Relaxed point defects in In3GaN4 (I-42m)

Each is one defect in a periodic cell, named by the atoms that it adds and removes. Nearby atoms may have rearranged, and its site needn't be the most stable one. Unless it was free, the lattice is the bulk crystal's, which may come from another functional.

One interstitial Ga atom (Ga9In24N32, charge +3), loosely relaxed in r2SCAN:
65
Lattice="-9.7522 0 0 0 -9.7522 0 -4.8761 -4.8761 9.711" pbc="T T T"
In -9.454 -4.875 0.001
N -6.157 -8.439 1.141
N -3.516 -6.089 1.08
N -1.36 -3.668 1.081
N -8.47 -1.316 1.142
N -1.287 -8.474 1.155
N -8.381 -6.23 1.184
N -6.244 -3.524 1.182
N -3.587 -1.281 1.155
In -7.314 -9.753 2.422
In -9.749 -7.327 2.437
In -4.88 -7.306 2.437
In -9.747 -2.449 2.439
In -4.878 -2.427 2.437
In -2.436 -9.754 2.45
In -7.313 -4.877 2.487
In -2.438 -4.877 2.727
N -10.901 -10.915 3.694
N -6.013 -10.88 3.705
N -8.612 -8.629 3.703
N -3.724 -8.594 3.693
N -5.972 -5.986 3.714
N -8.655 -3.772 3.715
N -10.848 -6.067 3.777
N -3.78 -3.691 3.778
Ga -9.76 -9.765 4.804
Ga -4.868 -9.738 4.804
In -7.318 -7.288 4.805
In -7.313 -2.466 4.806
In -12.189 -12.164 4.903
In -12.194 -7.342 4.904
Ga -9.748 -4.89 4.899
Ga -4.886 -4.863 4.9
N -8.657 -10.937 5.928
N -5.971 -8.567 5.927
N -3.782 -10.859 5.991
N -10.847 -8.648 5.99
N -8.606 -6.036 6.01
N -3.74 -6 6.001
N -10.89 -3.752 6.001
N -6.025 -3.717 6.012
In -7.314 -9.752 6.98
In -12.19 -9.753 7.22
In -9.754 -12.203 7.268
In -4.874 -12.181 7.271
In -9.757 -7.326 7.271
In -4.874 -7.304 7.268
In -12.191 -4.876 7.283
In -7.315 -4.878 7.254
N -8.463 -13.353 8.549
N -11.118 -11.104 8.521
N -13.261 -8.403 8.521
N -6.163 -6.156 8.549
N -13.347 -13.318 8.564
N -6.234 -10.96 8.623
N -8.392 -8.547 8.623
N -11.033 -6.189 8.564
Ga -7.315 -12.383 9.708
Ga -12.19 -12.242 9.706
In -10.048 -9.754 9.71
Ga -7.313 -9.756 9.708
Ga -12.191 -7.262 9.706
Ga -7.314 -7.126 9.708
In -14.609 -4.878 9.709
In -9.771 -4.877 9.709

One interstitial Ga atom (Ga9In24N32, charge +1), loosely relaxed in r2SCAN:
65
Lattice="-9.7522 0 0 0 -9.7522 0 -4.8761 -4.8761 9.711" pbc="T T T"
In -9.638 -9.639 0.013
Ga -2.448 -7.376 0.013
Ga -7.347 -7.346 0.003
Ga -7.383 -2.445 0.011
In -4.906 -0.021 0.002
In -5.16 -5.097 0.175
Ga -3.26 -3.593 0.761
N -1.322 -3.447 0.988
N -3.48 -1.36 1.039
N -6.209 -8.468 1.142
N -8.47 -6.206 1.144
N -1.304 -8.482 1.151
N -3.593 -6.302 1.186
N -6.332 -3.582 1.201
N -8.489 -1.305 1.15
In -7.342 -9.767 2.43
In -2.437 -9.784 2.433
In -9.751 -7.357 2.435
In -9.799 -2.431 2.433
In -4.923 -7.406 2.496
In -7.411 -4.913 2.508
In -4.956 -2.507 2.502
In -2.541 -5.074 2.682
N -10.899 -10.891 3.745
N -6.01 -10.87 3.695
N -3.726 -8.669 3.734
N -8.623 -8.64 3.735
N -6.029 -6.026 3.737
N -8.686 -3.727 3.737
N -10.842 -6.08 3.769
N -3.757 -3.731 3.822
In -7.352 -12.15 4.828
In -12.183 -12.181 4.915
Ga -9.751 -9.764 4.876
Ga -4.874 -9.775 4.864
In -12.16 -7.403 4.895
In -7.333 -7.339 4.889
Ga -9.766 -4.878 4.892
Ga -4.902 -4.89 4.891
N -3.697 -6.026 5.937
N -6.017 -3.674 5.924
N -8.618 -10.872 6.027
N -3.755 -10.877 6.014
N -6.006 -8.645 5.989
N -8.634 -6.017 6.004
N -10.879 -3.752 6.02
N -10.848 -8.65 6.054
In -4.803 -7.345 7.194
In -7.351 -4.757 7.161
In -9.742 -12.202 7.288
In -4.893 -12.188 7.271
In -12.213 -9.753 7.292
In -7.292 -9.761 7.3
In -9.753 -7.307 7.325
In -12.19 -4.897 7.269
N -5.913 -5.88 8.296
N -13.283 -13.286 8.513
N -11.11 -11.112 8.536
N -8.231 -8.259 8.54
N -8.467 -13.353 8.581
N -6.208 -11.092 8.594
N -13.355 -8.465 8.571
N -11.09 -6.208 8.595
Ga -6.998 -6.816 9.402
In -4.895 -9.778 9.705

One interstitial In atom (Ga8In25N32, charge +3), loosely relaxed in r2SCAN:
65
Lattice="-9.7522 0 0 0 -9.7522 0 -4.8761 -4.8761 9.711" pbc="T T T"
In -9.402 -4.873 0.003
In -5.23 -4.878 0.001
N -6.173 -8.45 1.145
N -8.455 -1.306 1.148
N -1.271 -8.495 1.165
N -8.367 -6.239 1.195
N -3.575 -6.19 1.152
N -1.298 -3.572 1.152
N -6.258 -3.514 1.194
N -3.6 -1.261 1.164
In -7.314 -9.753 2.433
In -9.744 -7.331 2.44
In -4.881 -2.422 2.441
In -2.436 -9.754 2.461
In -4.913 -7.336 2.463
In -7.313 -4.877 2.503
In -9.716 -2.419 2.466
In -2.437 -4.878 2.777
N -10.896 -10.903 3.703
N -6.014 -10.88 3.715
N -8.611 -8.628 3.714
N -3.728 -8.605 3.7
N -5.983 -5.994 3.724
N -8.644 -3.765 3.724
N -10.836 -6.075 3.787
N -3.791 -3.684 3.787
Ga -9.77 -9.754 4.808
Ga -4.859 -9.747 4.807
In -7.327 -7.282 4.815
In -7.303 -2.471 4.816
In -12.178 -12.158 4.895
In -12.204 -7.347 4.894
Ga -9.739 -4.88 4.895
Ga -4.893 -4.874 4.895
N -8.67 -10.944 5.918
N -5.958 -8.558 5.917
N -3.771 -10.865 5.98
N -10.861 -8.641 5.98
N -8.61 -6.023 6.002
N -3.738 -6.001 5.993
N -10.89 -3.752 5.993
N -6.02 -3.731 6.003
In -7.313 -9.751 6.926
In -4.84 -12.211 7.241
In -12.191 -9.754 7.206
In -9.793 -7.293 7.24
In -7.314 -4.878 7.243
In -9.756 -12.208 7.266
In -4.87 -7.299 7.267
In -12.19 -4.876 7.273
N -8.476 -13.374 8.541
N -11.131 -11.113 8.51
N -13.247 -8.395 8.511
N -8.459 -8.443 8.547
N -6.149 -6.135 8.542
N -13.333 -13.328 8.559
N -6.168 -11.061 8.554
N -11.049 -6.178 8.559
Ga -7.313 -12.445 9.709
Ga -12.191 -12.255 9.706
In -7.318 -9.754 9.703
Ga -12.192 -7.25 9.706
Ga -7.315 -7.064 9.706
In -14.587 -4.878 9.71
In -9.792 -4.878 9.71

N in place of one Ga atom (Ga7In24N33, charge +2), loosely relaxed in r2SCAN:
64
Lattice="-9.7522 0 0 0 -9.7522 0 -4.8761 -4.8761 9.711" pbc="T T T"
Ga -7.342 -7.333 0.005
In -4.887 -4.88 0.038
Ga -2.435 -2.426 0.005
N -1.315 -8.451 1.111
N -8.458 -1.309 1.11
N -6.241 -8.476 1.181
N -8.481 -6.23 1.181
N -3.576 -6.19 1.162
N -6.198 -3.569 1.16
N -1.292 -3.528 1.179
N -3.54 -1.286 1.178
In -4.896 -7.328 2.435
In -7.336 -4.887 2.435
In -2.437 -4.873 2.436
In -4.881 -2.431 2.436
In -7.375 -9.803 2.461
In -2.403 -9.713 2.458
In -9.808 -7.366 2.461
In -9.718 -2.394 2.459
N -6.028 -10.878 3.724
N -3.746 -8.635 3.719
N -10.883 -6.021 3.722
N -6.05 -6.044 3.73
N -8.639 -3.739 3.721
N -3.723 -3.717 3.729
N -10.659 -10.653 3.94
N -8.877 -8.872 3.958
In -7.359 -12.162 4.812
In -2.415 -7.352 4.81
In -12.167 -12.161 4.893
Ga -4.886 -9.754 4.851
N -9.755 -9.747 4.854
In -7.355 -7.349 4.899
Ga -9.762 -4.878 4.852
Ga -4.887 -4.878 4.851
N -8.877 -10.639 5.753
N -10.647 -8.868 5.76
N -3.747 -10.877 5.982
N -6.026 -8.637 5.984
N -8.642 -6.019 5.983
N -3.723 -6.045 5.975
N -10.883 -3.741 5.983
N -6.049 -3.718 5.976
In -9.807 -12.145 7.242
In -12.153 -9.804 7.244
In -7.374 -9.714 7.244
In -9.715 -7.364 7.247
In -4.894 -12.184 7.27
In -4.88 -7.33 7.271
In -12.189 -4.887 7.269
In -7.335 -4.871 7.272
N -13.329 -13.325 8.542
N -8.484 -13.282 8.525
N -6.236 -11.036 8.525
N -13.289 -8.482 8.523
N -11.039 -6.23 8.523
N -6.195 -6.191 8.543
N -11.063 -11.06 8.593
N -8.46 -8.457 8.593
Ga -7.343 -12.177 9.697
In -4.888 -9.756 9.71
Ga -12.187 -7.333 9.695
In -9.765 -4.877 9.708
In -4.887 -4.88 9.671

N in place of one Ga atom (Ga7In24N33, charge -2), loosely relaxed in r2SCAN:
64
Lattice="-9.7522 0 0 0 -9.7522 0 -4.8761 -4.8761 9.711" pbc="T T T"
In -4.881 -9.753 0.035
Ga -7.323 -7.325 0.003
In -9.767 -4.885 0.035
Ga -2.44 -2.442 0.004
N -1.325 -8.442 1.093
N -3.576 -6.192 1.146
N -6.188 -3.58 1.148
N -8.435 -1.332 1.066
N -6.204 -8.438 1.176
N -8.443 -6.208 1.175
N -1.329 -3.562 1.178
N -3.558 -1.323 1.176
In -7.316 -9.825 2.367
In -2.469 -9.693 2.377
In -9.826 -7.298 2.375
In -9.694 -2.45 2.369
In -4.895 -7.301 2.455
In -7.308 -4.89 2.454
In -2.466 -4.873 2.454
In -4.878 -2.459 2.453
N -10.581 -10.581 3.609
N -8.923 -8.927 3.615
N -6.027 -10.882 3.703
N -3.741 -8.626 3.71
N -10.891 -6.024 3.709
N -8.635 -3.738 3.704
N -3.731 -3.726 3.749
N -6.047 -6.042 3.753
N -9.814 -9.697 4.299
Ga -4.883 -9.758 4.846
Ga -9.76 -4.881 4.845
In -7.322 -12.195 4.885
In -12.107 -12.116 4.851
In -7.409 -7.419 4.854
In -2.469 -7.296 4.898
Ga -4.894 -4.877 4.882
N -3.743 -10.889 5.976
N -6.02 -8.635 5.982
N -8.632 -6.024 5.975
N -3.789 -5.98 6.023
N -6.007 -3.761 6.01
N -10.887 -3.747 5.983
N -8.485 -11.036 6.136
N -11.095 -8.424 6.192
In -9.747 -12.191 7.291
In -4.884 -12.188 7.276
In -7.33 -9.774 7.291
In -12.203 -9.748 7.302
In -9.771 -7.316 7.302
In -4.884 -7.335 7.286
In -12.186 -4.885 7.287
In -7.334 -4.884 7.275
N -8.46 -13.362 8.605
N -13.328 -13.321 8.569
N -11.075 -11.075 8.592
N -6.158 -11.059 8.605
N -13.372 -8.472 8.616
N -8.443 -8.444 8.593
N -6.198 -6.19 8.568
N -11.048 -6.148 8.616
Ga -7.338 -12.183 9.68
In -9.759 -9.76 9.707
Ga -12.177 -7.343 9.672
In -4.883 -4.885 9.685

N in place of one Ga atom (Ga7In24N33, charge -1, atomic moments summing to 0.7 μB), loosely relaxed in r2SCAN:
64
Lattice="-9.7522 0 0 0 -9.7522 0 -4.8761 -4.8761 9.711" pbc="T T T"
In -4.888 -9.755 0.04
Ga -7.327 -7.324 0.004
In -9.765 -4.88 0.043
Ga -2.441 -2.437 0.004
N -1.327 -8.441 1.079
N -3.583 -6.184 1.145
N -6.186 -3.581 1.143
N -8.439 -1.327 1.064
N -6.213 -8.44 1.18
N -8.444 -6.21 1.181
N -1.327 -3.553 1.181
N -3.558 -1.322 1.18
In -7.324 -9.826 2.373
In -2.463 -9.688 2.368
In -9.831 -7.306 2.37
In -4.894 -7.306 2.445
In -7.311 -4.886 2.446
In -2.46 -4.873 2.446
In -4.882 -2.456 2.446
In -9.693 -2.443 2.372
N -10.598 -10.587 3.636
N -8.932 -8.922 3.638
N -6.026 -10.884 3.702
N -3.743 -8.629 3.704
N -10.889 -6.024 3.704
N -6.048 -6.045 3.747
N -8.634 -3.74 3.701
N -3.722 -3.718 3.747
N -9.819 -9.702 4.309
Ga -4.885 -9.757 4.841
Ga -9.76 -4.88 4.841
In -7.319 -12.2 4.882
In -12.124 -12.129 4.883
In -7.392 -7.395 4.88
In -2.459 -7.308 4.882
Ga -4.888 -4.879 4.882
N -3.746 -10.887 5.976
N -6.02 -8.634 5.981
N -8.632 -6.021 5.976
N -3.777 -5.99 6.007
N -6 -3.767 6.004
N -10.885 -3.748 5.981
N -8.458 -11.061 6.165
N -11.08 -8.441 6.176
In -9.75 -12.193 7.299
In -4.894 -12.189 7.28
In -7.327 -9.77 7.299
In -12.2 -9.747 7.301
In -9.774 -7.32 7.3
In -4.878 -7.329 7.283
In -12.191 -4.888 7.283
In -7.332 -4.873 7.279
N -8.467 -13.367 8.61
N -13.326 -13.32 8.563
N -11.079 -11.075 8.59
N -6.152 -11.052 8.61
N -13.374 -8.471 8.611
N -8.443 -8.437 8.589
N -6.198 -6.193 8.561
N -11.05 -6.147 8.61
Ga -7.341 -12.178 9.677
In -9.76 -9.757 9.696
Ga -12.181 -7.34 9.673
In -4.884 -4.882 9.676

N in place of one In atom (Ga8In23N33, charge +2), loosely relaxed in r2SCAN:
64
Lattice="-9.7522 0 0 0 -9.7522 0 -4.8761 -4.8761 9.711" pbc="T T T"
In -0.043 -9.709 0.037
In -4.884 -4.887 0.024
Ga -7.358 -2.447 0.042
Ga -2.44 -2.439 0.009
In -0.097 -4.949 0.125
N -1.383 -8.483 1.041
N -6.148 -8.449 1.136
N -3.566 -6.195 1.134
N -6.247 -3.629 1.163
N -1.313 -3.552 1.196
N -8.465 -1.266 1.169
N -3.594 -1.347 1.152
N -8.85 -6.402 1.814
In -2.417 -9.704 2.357
In -7.411 -9.617 2.387
In -4.856 -7.308 2.429
In -2.387 -4.945 2.391
In -4.908 -2.444 2.427
In -7.315 -4.851 2.535
In -9.756 -2.403 2.45
N -9.437 -6.935 2.898
N -8.896 -8.063 3.495
N -10.501 -6.285 3.537
N -10.897 -10.836 3.708
N -6.08 -10.801 3.659
N -3.735 -8.624 3.692
N -5.995 -6.014 3.719
N -3.706 -3.799 3.682
N -8.614 -3.696 3.754
Ga -4.889 -9.735 4.817
In -12.139 -7.392 4.806
In -2.459 -2.431 4.813
In -7.289 -12.128 4.866
Ga -9.912 -9.729 4.911
In -7.274 -7.229 4.926
Ga -4.843 -4.886 4.857
Ga -9.638 -4.831 4.918
N -8.639 -10.793 5.94
N -3.697 -6.073 5.944
N -10.91 -3.779 5.932
N -3.761 -10.878 5.959
N -6.031 -8.626 5.969
N -8.613 -5.998 6.05
N -5.992 -3.743 5.977
N -10.923 -8.609 6.073
In -9.766 -12.176 7.213
In -4.874 -12.179 7.272
In -12.263 -9.766 7.322
In -7.317 -9.736 7.303
In -4.86 -7.355 7.305
In -9.753 -7.314 7.335
In -12.185 -4.931 7.252
In -7.275 -4.856 7.329
N -13.317 -13.344 8.538
N -8.508 -13.305 8.508
N -11.084 -11.064 8.577
N -6.179 -11.068 8.572
N -8.456 -8.465 8.599
N -11.093 -6.207 8.601
N -6.161 -6.219 8.558
N -13.38 -8.533 8.684
Ga -12.041 -12.398 9.56
Ga -7.323 -12.236 9.702
In -9.718 -4.913 9.698

N in place of one In atom (Ga8In23N33, charge -2), loosely relaxed in r2SCAN:
64
Lattice="-9.7522 0 0 0 -9.7522 0 -4.8761 -4.8761 9.711" pbc="T T T"
In -0.023 -4.882 0.005
In -4.78 -4.841 0.012
Ga -7.301 -2.459 0.05
In -4.912 -0.013 0.007
Ga -2.481 -2.397 0.141
N -1.432 -8.86 0.694
N -6.151 -8.414 1.148
N -8.462 -6.21 1.116
N -3.501 -6.229 1.145
N -6.143 -3.636 1.159
N -1.31 -3.559 1.165
N -8.374 -1.38 1.165
N -3.682 -1.33 1.22
In -7.336 -9.776 2.348
In -9.765 -7.491 2.259
In -2.438 -9.837 2.439
In -4.851 -7.323 2.435
In -7.324 -4.917 2.421
In -9.695 -2.405 2.398
In -2.407 -4.891 2.454
In -4.951 -2.463 2.508
N -10.841 -6.113 3.632
N -10.879 -10.923 3.733
N -8.622 -8.645 3.68
N -3.699 -8.623 3.706
N -5.993 -6.026 3.714
N -8.595 -3.765 3.713
N -3.747 -3.776 3.726
N -6.014 -10.824 3.762
Ga -9.755 -9.753 4.843
In -7.299 -7.355 4.824
Ga -9.735 -4.926 4.792
In -7.318 -12.169 4.85
Ga -4.849 -9.721 4.898
In -12.171 -7.318 4.872
Ga -4.878 -4.896 4.871
In -2.456 -2.465 4.889
N -10.863 -3.816 5.929
N -8.617 -10.865 6.002
N -3.763 -10.892 6.014
N -10.88 -8.635 6.005
N -8.615 -6.061 5.964
N -3.744 -6.009 6.027
N -6.011 -3.745 5.991
N -5.951 -8.528 6.067
In -9.845 -12.169 7.225
In -7.407 -4.811 7.198
In -12.218 -9.75 7.3
In -7.273 -9.738 7.262
In -9.737 -7.342 7.287
In -12.164 -4.891 7.33
In -4.842 -12.295 7.371
In -4.882 -7.163 7.443
N -13.049 -13.15 8.423
N -8.555 -13.32 8.503
N -6.191 -11.078 8.554
N -10.968 -10.948 8.583
N -13.348 -8.435 8.595
N -8.343 -8.384 8.575
N -11.029 -6.239 8.578
N -6.263 -5.848 8.884
N -5.825 -14.353 9.292
Ga -7.401 -12.185 9.576
Ga -12.116 -12.147 9.679

N in place of one In atom (Ga8In23N33, charge +3, atomic moments summing to 0.7 μB), loosely relaxed in r2SCAN:
64
Lattice="-9.7522 0 0 0 -9.7522 0 -4.8761 -4.8761 9.711" pbc="T T T"
In -4.881 -4.879 0.028
Ga -7.343 -2.448 0.046
Ga -2.441 -2.442 0.01
In -0.093 -4.932 0.112
N -1.469 -8.59 0.95
N -3.557 -6.19 1.145
N -3.587 -1.321 1.145
N -6.148 -8.443 1.162
N -6.233 -3.621 1.169
N -1.31 -3.544 1.19
N -8.45 -1.272 1.182
N -8.858 -6.454 1.751
In -2.469 -9.76 2.433
In -7.39 -9.63 2.404
In -4.852 -7.302 2.44
In -2.379 -4.928 2.396
In -9.752 -2.408 2.449
In -4.903 -2.44 2.435
In -7.31 -4.855 2.526
N -9.449 -6.981 2.856
N -8.906 -8.105 3.472
N -10.502 -6.306 3.497
N -10.883 -10.839 3.707
N -6.065 -10.805 3.677
N -3.731 -8.608 3.712
N -5.996 -6.011 3.718
N -3.695 -3.789 3.687
N -8.618 -3.712 3.738
Ga -4.883 -9.734 4.841
In -12.14 -7.377 4.835
In -2.446 -2.429 4.832
In -7.3 -12.135 4.864
Ga -9.892 -9.693 4.888
In -7.264 -7.227 4.927
Ga -4.847 -4.875 4.86
Ga -9.636 -4.846 4.908
N -8.643 -10.788 5.937
N -10.894 -3.78 5.939
N -3.749 -10.877 5.971
N -6.027 -8.616 5.979
N -3.698 -6.051 5.956
N -8.616 -6.016 6.042
N -5.998 -3.735 5.976
N -10.914 -8.598 6.075
In -9.775 -12.163 7.223
In -4.874 -12.176 7.266
In -12.246 -9.76 7.325
In -7.319 -9.728 7.299
In -9.755 -7.311 7.349
In -4.853 -7.348 7.301
In -12.174 -4.911 7.264
In -7.283 -4.855 7.304
N -13.326 -13.331 8.549
N -8.498 -13.313 8.52
N -11.091 -11.066 8.603
N -6.177 -11.062 8.569
N -8.452 -8.461 8.603
N -11.095 -6.199 8.606
N -6.17 -6.198 8.565
N -13.373 -8.522 8.681
Ga -12.086 -12.367 9.628
Ga -7.374 -12.165 9.648
In -14.6 -4.9 9.691
In -9.749 -4.899 9.704

N in place of one In atom (Ga8In23N33, charge +1, atomic moments summing to 0.7 μB), loosely relaxed in r2SCAN:
64
Lattice="-9.7522 0 0 0 -9.7522 0 -4.8761 -4.8761 9.711" pbc="T T T"
In -0.06 -9.709 0.043
In -4.898 -4.887 0.032
Ga -7.355 -2.448 0.046
Ga -2.442 -2.448 0.011
In -0.072 -4.994 0.139
N -1.377 -8.459 1.062
N -3.579 -6.199 1.128
N -3.596 -1.337 1.144
N -6.16 -8.447 1.152
N -6.239 -3.615 1.177
N -1.31 -3.574 1.186
N -8.472 -1.271 1.162
N -8.767 -6.407 1.762
In -2.423 -9.702 2.354
In -7.417 -9.629 2.396
In -4.864 -7.305 2.44
In -2.37 -4.977 2.397
In -9.756 -2.417 2.445
In -4.898 -2.441 2.434
In -7.326 -4.871 2.529
N -9.434 -6.985 2.84
N -8.88 -8.133 3.47
N -10.443 -6.261 3.529
N -10.898 -10.838 3.693
N -6.072 -10.803 3.673
N -3.733 -8.622 3.697
N -5.987 -6.008 3.736
N -3.69 -3.799 3.682
N -8.601 -3.684 3.759
Ga -9.887 -9.673 4.844
Ga -4.88 -9.732 4.83
In -12.125 -7.36 4.78
In -2.441 -2.431 4.813
In -7.301 -12.121 4.875
In -7.29 -7.265 4.894
Ga -9.637 -4.86 4.885
Ga -4.839 -4.882 4.86
N -8.659 -10.773 5.937
N -10.896 -3.786 5.933
N -3.751 -10.884 5.963
N -10.922 -8.595 6.049
N -6.019 -8.622 5.984
N -3.689 -6.058 5.955
N -8.601 -6.01 6.044
N -5.992 -3.737 5.981
In -9.791 -12.163 7.227
In -4.874 -12.178 7.277
In -12.25 -9.756 7.314
In -7.32 -9.733 7.3
In -4.853 -7.352 7.31
In -9.754 -7.31 7.328
In -12.186 -4.908 7.271
In -7.286 -4.86 7.317
N -8.516 -13.307 8.504
N -13.333 -13.34 8.558
N -11.123 -11.068 8.612
N -6.194 -11.071 8.566
N -8.465 -8.466 8.599
N -11.093 -6.205 8.6
N -6.169 -6.215 8.56
N -13.375 -8.537 8.686
Ga -12.151 -12.34 9.678
Ga -7.336 -12.238 9.695
In -9.739 -4.897 9.703

N in place of one In atom (Ga8In23N33, charge -1, atomic moments summing to 0.7 μB), loosely relaxed in r2SCAN:
64
Lattice="-9.7522 0 0 0 -9.7522 0 -4.8761 -4.8761 9.711" pbc="T T T"
In -0.028 -4.878 0
In -4.783 -4.845 0.004
Ga -7.306 -2.453 0.042
In -4.916 -0.01 0.002
Ga -2.472 -2.394 0.145
N -1.391 -8.834 0.747
N -6.153 -8.412 1.148
N -8.459 -6.204 1.103
N -3.504 -6.228 1.143
N -6.145 -3.636 1.147
N -1.311 -3.565 1.171
N -8.373 -1.38 1.169
N -3.684 -1.328 1.21
In -9.741 -7.485 2.245
In -7.329 -9.779 2.347
In -2.447 -9.845 2.435
In -4.849 -7.326 2.432
In -7.324 -4.912 2.414
In -9.7 -2.403 2.398
In -2.412 -4.894 2.45
In -4.953 -2.462 2.499
N -10.84 -6.129 3.616
N -10.884 -10.922 3.736
N -8.626 -8.648 3.674
N -3.695 -8.624 3.707
N -5.997 -6.028 3.709
N -8.6 -3.768 3.708
N -3.747 -3.776 3.721
N -6.012 -10.827 3.764
In -7.318 -12.175 4.846
Ga -9.758 -9.754 4.844
In -7.306 -7.349 4.82
Ga -9.736 -4.932 4.787
Ga -4.848 -9.719 4.9
In -12.172 -7.319 4.874
Ga -4.882 -4.893 4.865
In -2.461 -2.462 4.887
N -10.868 -3.815 5.925
N -8.612 -10.863 5.998
N -3.764 -10.892 6.019
N -10.876 -8.631 6.008
N -8.614 -6.057 5.966
N -3.741 -6.004 6.019
N -6.013 -3.748 5.989
N -5.957 -8.52 6.069
In -9.833 -12.174 7.219
In -7.395 -4.819 7.211
In -12.219 -9.745 7.298
In -7.272 -9.739 7.267
In -9.732 -7.34 7.293
In -12.169 -4.882 7.331
In -4.843 -12.298 7.373
In -4.875 -7.152 7.437
N -8.549 -13.323 8.504
N -13.102 -13.203 8.476
N -6.191 -11.079 8.556
N -10.975 -10.96 8.571
N -13.356 -8.433 8.591
N -8.336 -8.381 8.578
N -11.032 -6.238 8.571
N -6.236 -5.838 8.906
N -5.826 -14.325 9.31
Ga -7.397 -12.192 9.584
Ga -12.119 -12.156 9.669

Ga in place of one N atom (Ga9In24N31, charge +2), loosely relaxed in r2SCAN:
64
Lattice="-9.7522 0 0 0 -9.7522 0 -4.8761 -4.8761 9.711" pbc="T T T"
In -4.867 -4.892 0.02
Ga -2.416 -2.45 0.018
In -4.845 -0.016 0.023
Ga -7.277 -2.411 0.053
N -1.343 -8.512 1.036
N -6.163 -8.434 1.08
N -3.516 -6.213 1.084
N -8.41 -6.146 1.056
N -6.164 -3.578 1.144
N -1.266 -3.582 1.136
N -3.549 -1.331 1.143
N -8.39 -1.23 1.201
In -9.813 -7.277 2.111
In -4.842 -7.321 2.336
In -2.43 -9.76 2.403
In -7.299 -4.888 2.414
In -2.432 -4.885 2.381
In -4.852 -2.461 2.419
In -9.706 -2.44 2.388
In -7.218 -9.675 2.51
N -10.901 -10.938 3.682
N -5.958 -10.933 3.731
N -3.773 -8.661 3.669
N -5.924 -5.987 3.652
N -3.717 -3.782 3.692
N -8.598 -3.738 3.692
N -10.903 -6.036 3.783
Ga -9.68 -7.461 4.618
In -6.987 -7.508 4.682
In -2.691 -7.279 4.832
Ga -4.874 -4.851 4.841
Ga -9.76 -4.75 4.832
In -7.287 -2.45 4.832
In -2.461 -2.503 4.847
Ga -4.823 -9.824 4.856
Ga -9.932 -10.058 5.017
N -8.671 -6.195 5.836
N -10.83 -8.525 5.922
N -8.602 -10.918 6.012
N -3.677 -10.907 5.999
N -3.796 -5.964 6.039
N -6.027 -3.768 5.979
N -10.873 -3.736 6.011
N -5.89 -8.697 6.054
In -7.298 -4.96 7.217
In -9.742 -12.232 7.326
In -4.871 -12.214 7.262
In -12.211 -9.751 7.321
In -7.293 -9.754 7.282
In -4.858 -7.318 7.328
In -12.177 -4.877 7.289
In -9.727 -7.315 7.472
N -8.433 -13.411 8.505
N -13.315 -13.325 8.547
N -6.164 -11.075 8.536
N -11.028 -11.037 8.54
N -8.408 -8.487 8.601
N -13.265 -8.4 8.589
N -11.058 -6.157 8.597
N -6.191 -6.208 8.561
Ga -7.317 -12.225 9.613
In -4.873 -9.726 9.644
Ga -12.168 -12.194 9.652
In -14.594 -4.913 9.666

Ga in place of one N atom (Ga9In24N31, charge +4), loosely relaxed in r2SCAN:
64
Lattice="-9.7522 0 0 0 -9.7522 0 -4.8761 -4.8761 9.711" pbc="T T T"
In -4.869 -4.87 0.006
Ga -7.317 -2.41 0.002
N -6.127 -8.4 1.095
N -3.531 -6.2 1.131
N -8.403 -6.119 1.086
N -1.335 -3.602 1.114
N -6.2 -3.533 1.131
N -3.6 -1.338 1.12
N -1.18 -8.58 1.271
N -8.57 -1.18 1.267
In -2.667 -9.761 2.428
In -7.031 -9.742 2.391
In -4.851 -7.268 2.416
In -9.761 -7.014 2.368
In -7.27 -4.855 2.414
In -2.475 -4.869 2.421
In -9.755 -2.668 2.421
In -4.876 -2.473 2.425
Ga -9.634 -9.631 2.522
N -10.81 -10.812 3.629
N -3.787 -8.588 3.745
N -10.91 -5.976 3.75
N -5.983 -5.985 3.695
N -8.585 -3.791 3.743
N -3.736 -3.736 3.717
N -5.978 -10.907 3.754
Ga -4.871 -9.749 4.885
In -2.45 -7.312 4.861
In -7.202 -7.201 4.947
Ga -9.752 -4.869 4.88
Ga -4.862 -4.859 4.873
In -7.315 -2.451 4.864
In -2.468 -2.47 4.894
Ga -9.948 -9.952 5.188
N -8.607 -10.923 6.046
N -3.707 -10.854 5.995
N -10.913 -8.598 6.039
N -6.041 -8.645 5.992
N -8.65 -6.044 5.99
N -3.74 -6.002 5.986
N -10.851 -3.71 5.994
N -6.003 -3.741 5.989
In -4.867 -12.177 7.247
In -4.872 -7.311 7.248
In -12.176 -4.869 7.247
In -7.32 -9.756 7.332
In -9.757 -7.315 7.337
In -7.314 -4.875 7.25
In -9.742 -12.231 7.372
In -12.218 -9.743 7.364
N -13.292 -13.296 8.526
N -6.209 -6.212 8.523
N -8.393 -13.361 8.601
N -6.157 -11.09 8.575
N -11.042 -11.046 8.584
N -8.45 -8.45 8.586
N -13.342 -8.385 8.592
N -11.089 -6.156 8.58
In -4.877 -4.881 9.46
Ga -12.185 -12.182 9.686
Ga -7.29 -12.193 9.708
In -4.89 -9.73 9.656
Ga -7.317 -7.316 9.7
In -9.738 -4.892 9.672
